Crystal record: YLuPBiO8 (I-4m2)

This crystal was built from Y2VAsO8 (I-4m2; itself a constructed crystal) by replacing 50% of the Y by Lu in an ordered pattern, then replacing V by P, then replacing As by Bi.

How was it computed?
r2SCAN: meta-GGA DFT (our DFT code), gave the structure
HSE06: hybrid DFT (VASP), at the r2SCAN geometry
PBEsol: plane-wave DFT (our DFT code), relaxed for itself

Computing times, on virtual CPUs of a shared AMD EPYC server
Method | k-points | One run
r2SCAN (our DFT code) | 5×5×5 | 63 s on 1 CPU
PBEsol (our DFT code) | 5×5×5 | 49 s on 1 CPU
r2SCAN+D3(BJ) (our DFT code) | 5×5×5 | 28 s on 1 CPU
TASK (VASP) | 5×5×5 | not given
HSE06 (VASP) | 3×3×3 | not given
HISS (our DFT code) | 3×3×3 | 78 s on 1 CPU
HSE06+BSE (VASP) | 5×5×5 | not given
One run is the wall time to compute the 12-atom cell from scratch, at fixed geometry with those k-points, plus any analysis of its bands, orbitals and charges, which differs between methods. The time of a method with +BSE in its name includes its semilocal bands and screening, but not the run whose gap it borrows.

Spin-orbit coupling is left out of the properties listed below, though the crystal holds Bi. The formation energy's elemental references include orthorhombic P.

What does the calculation predict?
Property | Method and value
Band gap (eV) | r2SCAN gives 1.77, HSE06 gives 2.96, PBEsol gives 1.28
Formation energy (eV/atom) | r2SCAN gives −2.608, PBEsol gives −2.448
Volume per atom (Å³) | r2SCAN gives 13.61, PBEsol gives 13.52
Harmonic-mean electron mass (m_e) | r2SCAN gives 0.636, PBEsol gives 0.560

In r2SCAN the gap is direct; the valence edge is mainly O p; the conduction edge is mainly O p and Bi s. The hybrid HISS in our DFT code disagrees on the band gap, giving 3.82 eV. TASK in the program VASP disagrees on the harmonic-mean electron mass, giving 0.798 m_e.

What is known of its stability?
At 0 K, r2SCAN finds no imaginary vibration at the zone centre, though PBEsol finds it unstable against strain.

Where are the atoms?
{"space_group": "I-4m2 (No. 119)", "abc_angstrom": [7.102, 7.102, 6.473], "angles": [90, 90, 90], "sites": [["O", "8i", 0.1698, 0, 0.3488], ["O", "8i", 0, 0.3026, 0.0362], ["P", "2b", 0, 0, 0.5], ["Bi", "2c", 0, 0.5, 0.25], ["Lu", "2a", 0, 0, 0], ["Y", "2d", 0.5, 0, 0.25]]}